Relaxed point defects in CdTlMgAgSe4 (P-42c)

Each is one defect in a periodic cell, named by the atoms that it adds and removes. Nearby atoms may have rearranged, and its site needn't be the most stable one. Unless it was free, the lattice is the bulk crystal's, which may come from another functional.

One Ag vacancy (Ag7Cd8Mg8Se32Tl8), relaxed in r2SCAN:
63
Lattice="-12.1994 0 0 0 -12.1994 0 18.299 18.299 12.191" pbc="T T T"
Tl -3.057 -9.159 0.006
Cd -12.185 -6.098 -0.001
Cd -6.114 -6.101 -0.001
Tl -3.043 -3.04 0.006
Tl -9.202 -9.219 0.072
Tl -9.097 -2.981 0.072
Cd -6.162 -0.054 0.057
Cd 0.063 0.054 0.057
Se -7.583 -7.649 1.578
Se -1.474 -7.646 1.578
Se -4.626 -4.553 1.578
Se 1.483 -4.55 1.578
Se -1.468 -1.533 1.58
Se -4.631 1.533 1.58
Se -7.691 -1.432 1.697
Se 1.591 1.432 1.697
Ag -3.05 -6.1 3.048
Ag 3.05 -6.1 3.048
Mg -6.142 -3.011 3.004
Ag -3.05 0 3.048
Mg 0.042 3.011 3.004
Mg 0.042 -3.011 3.092
Mg -6.142 3.011 3.092
Se 1.591 -1.432 4.398
Se 4.509 1.432 4.398
Se -1.474 -4.553 4.518
Se 4.617 -4.55 4.518
Se -4.631 -1.533 4.515
Se -1.468 1.533 4.515
Se 1.483 4.55 4.518
Se -4.626 4.553 4.518
Tl 2.997 -2.981 6.024
Cd 0.063 -0.054 6.038
Cd 6.037 0.054 6.038
Tl 3.102 2.981 6.024
Tl -3.057 -3.04 6.09
Tl -3.043 3.04 6.09
Cd 0.014 6.098 6.096
Cd 6.085 6.101 6.096
Se 1.536 1.486 7.655
Se 7.628 1.469 7.657
Se 4.546 4.597 7.656
Se 10.662 4.618 7.675
Se 1.554 7.603 7.656
Se 7.637 7.581 7.675
Se 4.563 10.714 7.655
Se 10.671 10.73 7.657
Ag 12.208 3.045 9.148
Ag 6.109 3.055 9.139
Mg 3.05 6.1 9.135
Ag 12.19 9.145 9.139
Ag 6.091 9.154 9.148
Mg 3.05 12.199 9.124
Mg 9.15 6.1 9.163
Mg 9.15 12.199 9.152
Se 7.636 4.614 10.631
Se 13.727 4.631 10.63
Se 4.572 7.569 10.63
Se 10.663 7.586 10.631
Se 7.653 10.696 10.631
Se 13.737 10.718 10.612
Se 4.562 13.681 10.612
Se 10.646 13.702 10.631
